Relaxed structures from a DFT study of these cases:
- Al vacancy in Pd2Al3 (P-3m1)
- interstitial Pd in Pd2Al3 (P-3m1)
- Pd on Al's site in Pd2Al3 (P-3m1)
- interstitial Al in Pd2Al3 (P-3m1)
- Pd vacancy in Pd2Al3 (P-3m1)
- Al on Pd's site in Pd2Al3 (P-3m1)

They can include metastable forms and reference structures, such as a clean host or a free molecule. Learned potentials proposed many of the starting structures, and made any amorphous part.

A periodic cell (Al108Pd71), relaxed in r2SCAN:
179
Lattice="0 0 -15.4877 12.6541 7.3058 -5.1626 0 -14.6116 -5.1626" pbc="T T T"
Al 8.444 -9.732 -23.986
Al 10.541 -6.09 -23.997
Pd 4.211 -9.745 -21.461
Pd 6.322 -6.092 -21.462
Pd 10.555 -6.082 -21.482
Pd 8.436 -2.435 -21.464
Pd 10.545 1.224 -21.462
Pd 2.105 -13.392 -21.446
Al 8.442 -7.303 -20.666
Al 6.316 -10.96 -20.642
Al 4.211 -7.315 -20.642
Al 10.547 -3.654 -20.645
Al 10.549 3.664 -20.642
Pd 4.189 -12.168 -19.836
Pd 6.331 -8.521 -19.839
Pd 10.546 -8.52 -19.843
Pd 8.439 -4.871 -19.843
Pd 10.547 -1.22 -19.843
Al 0 -9.737 -18.834
Al 4.218 -9.741 -18.824
Al 8.437 -9.739 -18.822
Al 2.105 -6.1 -18.824
Al 6.329 -6.089 -18.822
Al 10.548 -6.087 -18.827
Al 4.219 -2.438 -18.822
Al 8.435 -2.435 -18.821
Al 6.329 1.218 -18.822
Al 10.547 1.216 -18.822
Al 0 -12.176 -17.373
Al 2.115 -8.517 -17.316
Al 6.327 -8.524 -17.317
Al 10.547 -8.521 -17.318
Al 4.215 -4.871 -17.317
Al 8.439 -4.87 -17.318
Al 6.326 -1.217 -17.316
Al 10.546 -1.221 -17.318
Al 8.435 2.438 -17.317
Al 10.542 6.08 -17.316
Pd 2.099 -13.388 -16.32
Pd 0 -9.753 -16.32
Pd 4.218 -9.741 -16.301
Pd 2.109 -6.082 -16.299
Pd 6.329 -6.086 -16.299
Pd 10.545 -6.088 -16.301
Pd 0 -2.428 -16.298
Pd 4.216 -2.434 -16.298
Pd 8.435 -2.435 -16.3
Pd 6.325 1.219 -16.298
Pd 10.544 1.215 -16.299
Pd 8.43 4.868 -16.299
Al 0 -14.609 -15.482
Al 2.107 -10.96 -15.482
Al 0 -7.312 -15.503
Al 4.219 -7.303 -15.489
Al 8.436 -7.306 -15.487
Al 6.327 -3.653 -15.483
Al 10.547 -3.654 -15.483
Al 2.105 -3.642 -15.48
Al 4.221 -0.002 -15.489
Al 8.436 0 -15.483
Al 10.543 3.651 -15.489
Pd 0 -12.176 -14.682
Pd 4.215 -12.177 -14.68
Pd 2.107 -8.526 -14.68
Pd 6.326 -8.524 -14.675
Pd 10.546 -8.52 -14.675
Pd 0 -4.875 -14.676
Pd 4.216 -4.868 -14.675
Pd 8.439 -4.872 -14.675
Pd 2.087 -1.197 -14.674
Pd 6.328 -1.218 -14.676
Pd 10.548 -1.22 -14.675
Pd 8.433 2.436 -14.675
Al 2.106 -13.393 -13.664
Al 0 -9.744 -13.664
Al 4.219 -9.741 -13.659
Al 2.107 -6.09 -13.659
Al 6.325 -6.088 -13.66
Al 0 -2.436 -13.661
Al 4.21 -2.426 -13.661
Al 8.44 -2.438 -13.656
Al 2.113 1.215 -13.671
Al 6.315 1.22 -13.661
Al 10.543 1.219 -13.66
Al 10.56 -6.08 -13.649
Al 0 -12.176 -12.152
Al 4.215 -12.176 -12.155
Al 2.108 -8.526 -12.155
Al 6.328 -8.523 -12.154
Al 0 -4.87 -12.154
Al 4.219 -4.868 -12.154
Al 8.434 -4.873 -12.154
Al 2.112 -1.226 -12.153
Al 6.331 -1.22 -12.155
Al 10.546 -1.215 -12.154
Al 4.227 2.437 -12.153
Al 8.434 2.433 -12.154
Pd 0 -9.741 -11.138
Pd 4.219 -9.74 -11.138
Pd 2.11 -6.091 -11.136
Pd 6.329 -6.086 -11.135
Pd 10.549 -6.086 -11.121
Pd 0 -2.435 -11.139
Pd 4.224 -2.438 -11.137
Pd 8.443 -2.439 -11.135
Pd 6.332 1.214 -11.137
Pd 10.545 1.215 -11.135
Pd 8.439 4.871 -11.136
Al 10.608 -3.689 -10.362
Al 0 -14.609 -10.32
Al 2.107 -10.96 -10.32
Al 0 -7.306 -10.324
Al 4.218 -7.306 -10.32
Al 8.433 -7.308 -10.326
Al 2.111 -3.655 -10.326
Al 6.338 -3.655 -10.317
Al 4.213 0.003 -10.341
Al 8.443 -0.009 -10.317
Al 6.33 3.652 -10.326
Al 10.545 3.653 -10.32
Pd 0 -12.176 -9.5
Pd 2.106 -8.526 -9.513
Pd 6.326 -8.524 -9.514
Pd 10.567 -8.503 -9.511
Pd 0 -4.869 -9.512
Pd 4.221 -4.87 -9.512
Pd 8.465 -4.862 -9.511
Pd 2.108 -1.214 -9.518
Pd 6.323 -1.215 -9.514
Pd 10.552 -1.247 -9.511
Pd 8.437 2.432 -9.512
Al 2.095 -13.386 -8.486
Al 0 -9.758 -8.486
Al 4.214 -9.743 -8.494
Al 2.111 -6.087 -8.497
Al 6.339 -6.086 -8.499
Al 0 -2.436 -8.496
Al 4.217 -2.433 -8.497
Al 8.436 -2.435 -8.499
Al 6.325 1.217 -8.497
Al 10.549 1.206 -8.499
Al 8.435 4.868 -8.497
Al 2.108 -8.521 -6.991
Al 6.323 -8.526 -6.992
Al 0 -4.871 -6.991
Al 4.22 -4.873 -6.992
Al 8.427 -4.869 -6.99
Al 2.107 -1.215 -6.992
Al 6.327 -1.218 -6.992
Al 10.539 -1.211 -6.99
Al 8.439 2.434 -6.992
Al 10.542 6.088 -6.991
Al 0 -12.176 -6.913
Pd 0 -9.745 -5.959
Pd 2.109 -6.091 -5.973
Pd 0 -2.436 -5.975
Pd 4.215 -2.435 -5.974
Pd 2.109 1.218 -5.975
Pd 6.325 1.22 -5.974
Pd 8.439 4.871 -5.973
Al 0 -14.539 -5.199
Al 2.046 -10.995 -5.199
Al 0 -7.302 -5.164
Al 2.109 -3.653 -5.158
Al 6.324 -3.654 -5.164
Al 4.218 0 -5.162
Al 8.435 0.003 -5.164
Al 6.327 3.653 -5.158
Pd 0 -4.869 -4.351
Pd 2.108 -1.214 -4.35
Pd 4.215 2.434 -4.35
Pd 2.102 -8.553 -4.349
Pd 4.217 -4.874 -4.35
Pd 6.328 -1.218 -4.35
Pd 8.438 2.438 -4.35
Al 0 -2.431 -3.331
Al 0 -4.866 -1.83
Al 2.112 -1.218 -1.829
Al 4.22 2.433 -1.829

A periodic cell (Al109Pd71), relaxed in r2SCAN:
180
Lattice="0 0 -15.4877 12.6541 7.3058 -5.1626 0 -14.6116 -5.1626" pbc="T T T"
Al 10.44 -6.149 -23.955
Pd 4.263 -9.715 -21.476
Pd 6.328 -6.082 -21.463
Pd 10.553 -6.083 -21.475
Pd 8.43 -2.432 -21.463
Pd 10.54 1.214 -21.463
Pd 2.029 -13.348 -21.4
Al 8.442 -7.302 -20.659
Al 4.223 -7.296 -20.645
Al 10.542 -3.651 -20.64
Al 10.539 3.643 -20.645
Pd 4.221 -12.173 -19.839
Pd 6.336 -8.518 -19.839
Pd 8.441 -4.869 -19.841
Pd 10.546 -1.223 -19.841
Al 4.23 -9.734 -18.825
Al 0 -9.62 -18.792
Al 2.111 -6.087 -18.824
Al 6.332 -6.086 -18.821
Al 10.544 -6.089 -18.823
Al 4.223 -2.438 -18.823
Al 8.436 -2.435 -18.82
Al 6.332 1.215 -18.823
Al 10.545 1.212 -18.821
Al 8.436 4.868 -18.824
Al 0 -12.176 -17.299
Al 4.239 -12.157 -17.312
Al 2.136 -8.515 -17.312
Al 6.335 -8.519 -17.318
Al 10.546 -8.52 -17.316
Al 4.221 -4.871 -17.317
Al 8.44 -4.871 -17.316
Al 6.33 -1.219 -17.318
Al 10.547 -1.221 -17.316
Al 8.438 2.433 -17.317
Al 10.551 6.061 -17.312
Pd 2.101 -13.389 -16.312
Pd 0 -9.751 -16.312
Pd 4.224 -9.737 -16.301
Pd 2.114 -6.092 -16.3
Pd 6.332 -6.085 -16.298
Pd 10.543 -6.089 -16.301
Pd 0 -2.487 -16.313
Pd 4.218 -2.433 -16.303
Pd 8.438 -2.436 -16.298
Pd 6.325 1.217 -16.303
Pd 10.545 1.212 -16.298
Pd 8.442 4.868 -16.3
Al 2.112 -10.957 -15.477
Al 0 -7.313 -15.497
Al 4.222 -7.304 -15.486
Al 8.437 -7.306 -15.491
Al 2.115 -3.663 -15.482
Al 6.327 -3.652 -15.486
Al 10.543 -3.652 -15.486
Al 4.211 0.004 -15.51
Al 8.436 -0.001 -15.486
Al 10.545 3.649 -15.486
Al 6.339 3.652 -15.482
Pd 0 -12.176 -14.67
Pd 4.213 -12.175 -14.679
Pd 2.108 -8.529 -14.679
Pd 6.327 -8.524 -14.676
Pd 10.545 -8.52 -14.667
Pd 0 -4.881 -14.676
Pd 4.22 -4.872 -14.676
Pd 8.439 -4.873 -14.667
Pd 2.107 -1.222 -14.677
Pd 6.322 -1.215 -14.681
Pd 10.548 -1.219 -14.667
Pd 8.439 2.435 -14.676
Pd 10.549 6.092 -14.679
Al 0 -9.74 -13.661
Al 4.218 -9.741 -13.657
Al 2.109 -6.094 -13.659
Al 6.322 -6.091 -13.66
Al 0 -2.449 -13.662
Al 4.218 -2.438 -13.662
Al 8.428 -2.431 -13.664
Al 6.329 1.219 -13.662
Al 10.545 1.223 -13.66
Al 8.441 4.874 -13.659
Al 10.533 -6.095 -13.65
Al 2.214 1.157 -13.63
Al 0 -12.176 -12.161
Al 4.214 -12.177 -12.153
Al 2.107 -8.526 -12.153
Al 6.324 -8.525 -12.155
Al 0 -4.88 -12.155
Al 4.216 -4.873 -12.154
Al 8.42 -4.872 -12.152
Al 6.302 -1.203 -12.162
Al 10.538 -1.203 -12.152
Al 8.437 2.438 -12.154
Al 2.103 -1.245 -12.149
Pd 8.391 -2.409 -11.151
Pd 0 -9.739 -11.139
Pd 4.216 -9.742 -11.136
Pd 8.436 -9.739 -11.14
Pd 2.109 -6.094 -11.136
Pd 6.329 -6.089 -11.14
Pd 10.625 -6.042 -11.075
Pd 0 -2.443 -11.138
Pd 4.213 -2.437 -11.138
Pd 6.326 1.223 -11.138
Pd 10.547 1.216 -11.14
Pd 8.441 4.874 -11.136
Al 10.446 -3.596 -10.448
Al 2.111 -10.958 -10.323
Al 0 -7.306 -10.328
Al 4.218 -7.306 -10.324
Al 8.443 -7.302 -10.347
Al 2.109 -3.657 -10.323
Al 6.316 -3.653 -10.32
Al 0 -0.003 -10.315
Al 4.212 0.004 -10.334
Al 8.431 0.01 -10.32
Al 6.331 3.655 -10.323
Al 10.546 3.653 -10.324
Pd 0 -12.176 -9.548
Pd 2.106 -8.525 -9.504
Pd 6.332 -8.521 -9.519
Pd 0 -4.87 -9.513
Pd 4.216 -4.871 -9.513
Pd 8.433 -4.867 -9.514
Pd 2.105 -1.214 -9.516
Pd 6.318 -1.212 -9.514
Pd 10.54 -1.217 -9.514
Pd 8.435 2.438 -9.513
Al 0 -9.728 -8.487
Al 4.226 -9.737 -8.501
Al 2.109 -6.083 -8.498
Al 6.325 -6.087 -8.499
Al 0 -2.435 -8.494
Al 4.213 -2.432 -8.496
Al 8.424 -2.428 -8.499
Al 2.11 1.217 -8.498
Al 6.322 1.22 -8.496
Al 10.543 1.219 -8.499
Al 8.431 4.868 -8.498
Al 0 -12.176 -7.101
Al 2.116 -8.509 -6.99
Al 6.352 -8.509 -7
Al 0 -4.867 -6.993
Al 4.217 -4.868 -6.992
Al 8.416 -4.852 -6.987
Al 2.108 -1.214 -6.991
Al 6.319 -1.213 -6.993
Al 10.518 -1.209 -6.987
Al 8.433 2.434 -6.992
Al 10.536 6.075 -6.99
Pd 2.107 -6.09 -5.977
Pd 0 -2.433 -5.973
Pd 4.213 -2.432 -5.973
Pd 2.111 1.217 -5.976
Pd 6.322 1.221 -5.973
Pd 0 -9.833 -5.912
Al 2.208 -10.902 -5.286
Al 0 -7.313 -5.184
Al 2.108 -3.653 -5.161
Al 6.324 -3.651 -5.16
Al 0 -0.002 -5.161
Al 4.218 0 -5.165
Al 8.432 0.002 -5.16
Al 6.327 3.654 -5.161
Al 0 -12.176 -4.445
Pd 2.114 -8.523 -4.352
Pd 0 -4.876 -4.356
Pd 4.219 -4.868 -4.35
Pd 6.327 -1.218 -4.351
Pd 8.434 2.433 -4.35
Pd 10.547 6.084 -4.352
Pd 2.109 -1.214 -4.342
Pd 4.215 2.433 -4.342
Al 0 -2.444 -3.338
Al 2.121 1.211 -3.324
Al 0 -4.899 -1.837
Al 2.118 -1.231 -1.827
Al 4.234 2.434 -1.827
Al 0 -0.114 -0.123

A periodic cell (Al107Pd73), relaxed in r2SCAN:
180
Lattice="0 0 -15.4877 12.6541 7.3058 -5.1626 0 -14.6116 -5.1626" pbc="T T T"
Al 10.649 -6.148 -24.028
Pd 4.218 -9.735 -21.463
Pd 6.333 -6.089 -21.462
Pd 10.553 -6.093 -21.477
Pd 8.44 -2.44 -21.462
Pd 10.54 1.214 -21.463
Al 8.438 -7.308 -20.652
Al 6.33 -3.655 -20.65
Al 10.548 -3.653 -20.652
Pd 6.324 -8.524 -19.834
Pd 8.443 -4.874 -19.844
Pd 10.544 -1.215 -19.834
Al 0 -9.694 -18.812
Al 4.216 -9.748 -18.82
Al 2.109 -6.08 -18.82
Al 6.328 -6.09 -18.823
Al 10.55 -6.091 -18.825
Al 4.203 -2.426 -18.815
Al 8.439 -2.435 -18.823
Al 6.32 1.214 -18.82
Al 10.549 1.223 -18.82
Al 8.395 4.847 -18.812
Al 0 -12.14 -17.309
Al 2.113 -8.519 -17.314
Al 6.323 -8.526 -17.316
Al 4.227 -4.869 -17.319
Al 8.44 -4.873 -17.32
Al 6.331 -1.226 -17.319
Al 10.545 -1.213 -17.316
Al 8.434 2.43 -17.314
Al 10.513 6.07 -17.309
Pd 0 -9.721 -16.281
Pd 4.214 -9.746 -16.299
Pd 2.114 -6.091 -16.3
Pd 6.332 -6.094 -16.302
Pd 10.547 -6.089 -16.299
Pd 0 -2.485 -16.317
Pd 4.244 -2.45 -16.316
Pd 8.443 -2.437 -16.302
Pd 2.152 1.243 -16.317
Pd 6.332 1.215 -16.3
Pd 10.547 1.224 -16.299
Pd 8.418 4.86 -16.281
Al 2.106 -10.959 -15.489
Al 0 -7.289 -15.476
Al 4.22 -7.31 -15.489
Al 8.44 -7.307 -15.483
Al 2.119 -3.667 -15.496
Al 6.331 -3.655 -15.494
Al 10.548 -3.656 -15.483
Al 4.235 -0.001 -15.496
Al 8.441 0.001 -15.489
Al 6.312 3.645 -15.476
Al 10.544 3.656 -15.489
Pd 0 0 -15.182
Pd 0 -12.176 -14.674
Pd 2.11 -8.52 -14.672
Pd 6.328 -8.525 -14.679
Pd 0 -4.867 -14.666
Pd 4.229 -4.883 -14.675
Pd 8.433 -4.869 -14.681
Pd 6.343 -1.221 -14.675
Pd 10.547 -1.217 -14.679
Pd 4.215 2.434 -14.666
Pd 8.434 2.433 -14.672
Pd 10.545 6.088 -14.674
Pd 2.247 -1.297 -14.649
Al 0 -9.74 -13.654
Al 4.215 -9.741 -13.661
Al 2.105 -6.083 -13.658
Al 6.334 -6.092 -13.658
Al 10.538 -6.084 -13.658
Al 8.443 -2.439 -13.658
Al 0 -2.316 -13.703
Al 2.005 1.158 -13.703
Al 6.32 1.219 -13.658
Al 10.544 1.22 -13.661
Al 8.435 4.87 -13.654
Al 4.259 -2.459 -13.649
Al 2.109 -8.519 -12.153
Al 6.324 -8.532 -12.157
Al 4.22 -4.876 -12.152
Al 8.443 -4.875 -12.15
Al 0 -4.839 -12.164
Al 6.333 -1.217 -12.152
Al 10.551 -1.21 -12.157
Al 4.191 2.419 -12.164
Al 8.432 2.433 -12.153
Al 0 -12.178 -12.149
Al 2.141 -1.236 -12.146
Al 10.546 6.089 -12.149
Pd 10.502 -6.063 -11.155
Pd 0 -2.426 -11.152
Pd 2.101 1.213 -11.152
Pd 0 -9.743 -11.133
Pd 4.211 -9.743 -11.14
Pd 2.107 -6.082 -11.137
Pd 6.322 -6.091 -11.138
Pd 4.236 -2.445 -11.119
Pd 8.436 -2.43 -11.138
Pd 6.321 1.217 -11.137
Pd 10.543 1.225 -11.14
Pd 8.437 4.871 -11.133
Al 2.106 -10.961 -10.321
Al 0 -7.302 -10.325
Al 4.213 -7.305 -10.327
Al 8.419 -7.307 -10.333
Al 6.342 -3.661 -10.314
Al 2.11 -3.65 -10.327
Al 10.537 -3.637 -10.333
Al 0 0 -10.343
Al 4.216 -0.003 -10.327
Al 8.433 0.004 -10.327
Al 6.324 3.651 -10.325
Al 10.546 3.657 -10.321
Pd 0 -12.182 -9.499
Pd 2.107 -8.523 -9.516
Pd 6.311 -8.527 -9.513
Pd 0 -4.863 -9.519
Pd 4.22 -4.873 -9.509
Pd 8.439 -4.872 -9.504
Pd 2.11 -1.218 -9.512
Pd 6.33 -1.219 -9.509
Pd 10.54 -1.202 -9.513
Pd 4.211 2.431 -9.519
Pd 8.435 2.437 -9.516
Pd 10.55 6.091 -9.499
Al 0 -9.759 -8.49
Al 4.211 -9.745 -8.495
Al 2.11 -6.086 -8.498
Al 6.334 -6.087 -8.495
Al 0 -2.43 -8.5
Al 4.219 -2.436 -8.491
Al 8.438 -2.442 -8.495
Al 2.104 1.215 -8.5
Al 6.326 1.215 -8.498
Al 10.545 1.225 -8.495
Al 8.451 4.879 -8.49
Al 2.104 -8.516 -6.994
Al 6.321 -8.523 -6.989
Al 0 -4.866 -6.995
Al 4.222 -4.873 -6.991
Al 8.463 -4.886 -7.002
Al 2.108 -1.217 -6.986
Al 6.331 -1.22 -6.991
Al 10.541 -1.213 -6.989
Al 4.214 2.433 -6.995
Al 8.427 2.436 -6.994
Al 0 -12.249 -6.944
Al 10.608 6.124 -6.944
Pd 0 -9.712 -5.991
Pd 2.111 -6.081 -5.977
Pd 0 -2.433 -5.974
Pd 4.217 -2.434 -5.971
Pd 2.107 1.217 -5.974
Pd 6.322 1.212 -5.977
Pd 8.411 4.856 -5.991
Al 2.117 -10.943 -5.17
Al 0 -7.301 -5.169
Al 4.221 -7.302 -5.164
Al 2.108 -3.649 -5.158
Al 0 0 -5.159
Al 4.214 -0.002 -5.158
Al 8.435 -0.004 -5.164
Al 10.535 3.638 -5.17
Al 6.323 3.651 -5.169
Pd 2.114 -8.508 -4.35
Pd 0 -4.874 -4.356
Pd 4.219 -4.869 -4.354
Pd 6.326 -1.22 -4.354
Pd 4.221 2.437 -4.356
Pd 8.425 2.423 -4.35
Pd 0 -12.017 -4.324
Pd 2.104 -1.215 -4.336
Pd 10.407 6.008 -4.324
Al 0 -2.443 -3.333
Al 2.116 1.222 -3.333
Al 0 -4.862 -1.825
Al 2.046 -1.182 -1.782
Al 4.211 2.431 -1.825

A periodic cell (Al107Pd73), relaxed in r2SCAN:
180
Lattice="0 0 -15.4877 12.6541 7.3058 -5.1626 0 -14.6116 -5.1626" pbc="T T T"
Al 10.695 -6.002 -23.937
Al 10.524 -8.518 -22.483
Pd 4.222 -9.739 -21.467
Pd 6.316 -6.093 -21.461
Pd 8.45 -2.443 -21.459
Pd 10.544 1.229 -21.461
Pd 10.446 -6.145 -21.414
Al 10.608 -3.689 -20.809
Al 4.207 -7.311 -20.64
Al 8.413 -7.319 -20.618
Al 6.334 -3.655 -20.648
Al 8.441 -0.005 -20.648
Al 10.544 3.666 -20.64
Pd 4.2 -12.178 -19.835
Pd 6.315 -8.53 -19.834
Pd 8.433 -4.858 -19.831
Pd 10.533 -1.221 -19.831
Al 1.959 -13.307 -18.775
Al 0 -9.914 -18.775
Al 4.199 -9.752 -18.816
Al 2.108 -6.091 -18.822
Al 6.33 -6.085 -18.821
Al 10.555 -6.083 -18.816
Al 4.222 -2.437 -18.822
Al 8.447 -2.442 -18.824
Al 6.33 1.215 -18.822
Al 10.544 1.214 -18.821
Al 8.438 4.872 -18.822
Pd 0 -12.176 -17.388
Al 2.094 -8.508 -17.32
Al 6.315 -8.53 -17.315
Al 4.217 -4.87 -17.316
Al 8.435 -4.872 -17.318
Al 6.329 -1.219 -17.317
Al 10.546 -1.216 -17.318
Al 8.435 2.436 -17.316
Pd 4.205 -9.749 -16.296
Pd 0 -9.627 -16.252
Pd 2.11 -6.076 -16.298
Pd 6.322 -6.09 -16.299
Pd 10.54 -6.091 -16.295
Pd 0 -2.439 -16.304
Pd 4.218 -2.434 -16.296
Pd 8.435 -2.435 -16.299
Pd 2.139 1.2 -16.324
Pd 6.326 1.217 -16.296
Pd 10.544 1.223 -16.299
Pd 8.426 4.864 -16.298
Al 0 -14.539 -15.647
Al 2.046 -10.995 -15.647
Al 6.32 -10.961 -15.486
Al 0 -7.28 -15.455
Al 4.213 -7.311 -15.486
Al 8.432 -7.308 -15.494
Al 6.325 -3.653 -15.488
Al 10.543 -3.652 -15.492
Al 2.11 -3.64 -15.478
Al 4.212 0.003 -15.465
Al 8.435 0.002 -15.488
Al 6.316 3.646 -15.478
Al 10.547 3.66 -15.486
Pd 4.221 -12.164 -14.668
Pd 2.121 -8.527 -14.668
Pd 6.325 -8.525 -14.678
Pd 0 -4.857 -14.672
Pd 4.217 -4.871 -14.675
Pd 8.43 -4.869 -14.68
Pd 2.102 -1.201 -14.673
Pd 6.326 -1.217 -14.677
Pd 10.541 -1.213 -14.68
Pd 8.436 2.436 -14.675
Pd 10.554 6.08 -14.668
Pd 0 -12.176 -14.627
Al 2.099 -13.388 -13.653
Al 0 -9.752 -13.653
Al 4.207 -9.747 -13.662
Al 2.11 -6.092 -13.658
Al 6.324 -6.091 -13.659
Al 10.532 -6.096 -13.669
Al 0 -2.414 -13.653
Al 4.216 -2.433 -13.659
Al 8.437 -2.436 -13.66
Al 6.324 1.218 -13.659
Al 10.546 1.221 -13.659
Al 8.44 4.872 -13.658
Al 0 -12.176 -12.152
Al 2.108 -8.522 -12.155
Al 6.325 -8.524 -12.155
Al 10.536 -8.526 -12.156
Al 0 -4.857 -12.153
Al 4.219 -4.869 -12.153
Al 8.429 -4.877 -12.156
Al 2.13 -1.212 -12.158
Al 6.329 -1.219 -12.154
Al 10.547 -1.208 -12.156
Al 4.224 2.414 -12.158
Al 8.436 2.434 -12.153
Al 10.543 6.088 -12.155
Pd 10.515 -6.106 -11.161
Pd 0 -9.735 -11.132
Pd 4.219 -9.741 -11.137
Pd 2.11 -6.083 -11.137
Pd 6.328 -6.089 -11.133
Pd 0 -2.42 -11.134
Pd 4.228 -2.442 -11.135
Pd 8.433 -2.433 -11.142
Pd 2.208 1.161 -11.089
Pd 6.338 1.213 -11.135
Pd 10.546 1.217 -11.133
Pd 8.432 4.867 -11.137
Al 10.539 -3.649 -10.366
Al 2.111 -10.957 -10.329
Al 0 -7.301 -10.332
Al 4.219 -7.304 -10.326
Al 8.442 -7.303 -10.303
Al 6.338 -3.66 -10.315
Al 2.107 -3.646 -10.323
Al 4.241 -0.013 -10.293
Al 8.447 -0.006 -10.315
Al 10.544 3.651 -10.326
Pd 0 -12.176 -9.534
Pd 2.113 -8.518 -9.518
Pd 6.328 -8.523 -9.514
Pd 10.552 -8.507 -9.51
Pd 0 -4.868 -9.515
Pd 4.218 -4.87 -9.512
Pd 8.454 -4.873 -9.51
Pd 2.1 -1.226 -9.506
Pd 6.339 -1.225 -9.509
Pd 10.556 -1.232 -9.51
Pd 8.435 2.435 -9.512
Pd 10.543 6.082 -9.518
Al 0 -9.726 -8.507
Al 4.217 -9.742 -8.498
Al 2.108 -6.084 -8.497
Al 6.33 -6.087 -8.496
Al 0 -2.423 -8.499
Al 4.214 -2.434 -8.496
Al 8.455 -2.446 -8.491
Al 6.324 1.221 -8.496
Al 10.546 1.215 -8.496
Al 8.432 4.869 -8.497
Al 0 -12.176 -7.054
Al 2.107 -8.514 -6.994
Al 6.325 -8.525 -6.992
Al 0 -4.869 -6.992
Al 4.218 -4.872 -6.991
Al 8.43 -4.892 -6.995
Al 2.111 -1.218 -6.992
Al 6.339 -1.224 -6.99
Al 10.561 -1.202 -6.995
Al 4.219 2.434 -6.992
Al 8.438 2.436 -6.991
Pd 0 -9.706 -5.999
Pd 2.108 -6.088 -5.971
Pd 0 -2.436 -5.974
Pd 4.222 -2.439 -5.974
Pd 2.114 1.215 -5.97
Pd 6.332 1.216 -5.974
Pd 8.436 4.872 -5.971
Al 2.116 -10.955 -5.204
Al 2.11 -3.655 -5.163
Al 0 -0.003 -5.167
Al 4.222 -0.002 -5.169
Al 6.329 3.653 -5.163
Al 0 -7.312 -5.14
Pd 0 -12.176 -4.581
Pd 0 -4.872 -4.352
Pd 2.111 -1.224 -4.355
Pd 6.33 -1.219 -4.353
Pd 4.224 2.436 -4.355
Pd 2.098 -8.538 -4.347
Pd 4.219 -4.871 -4.349
Pd 8.437 2.435 -4.349
Al 0 -2.434 -3.335
Al 2.122 1.21 -3.344
Al 0 -4.868 -1.829
Al 2.118 -1.22 -1.831
Al 4.225 2.429 -1.831
Al 0 -0.007 -0.041
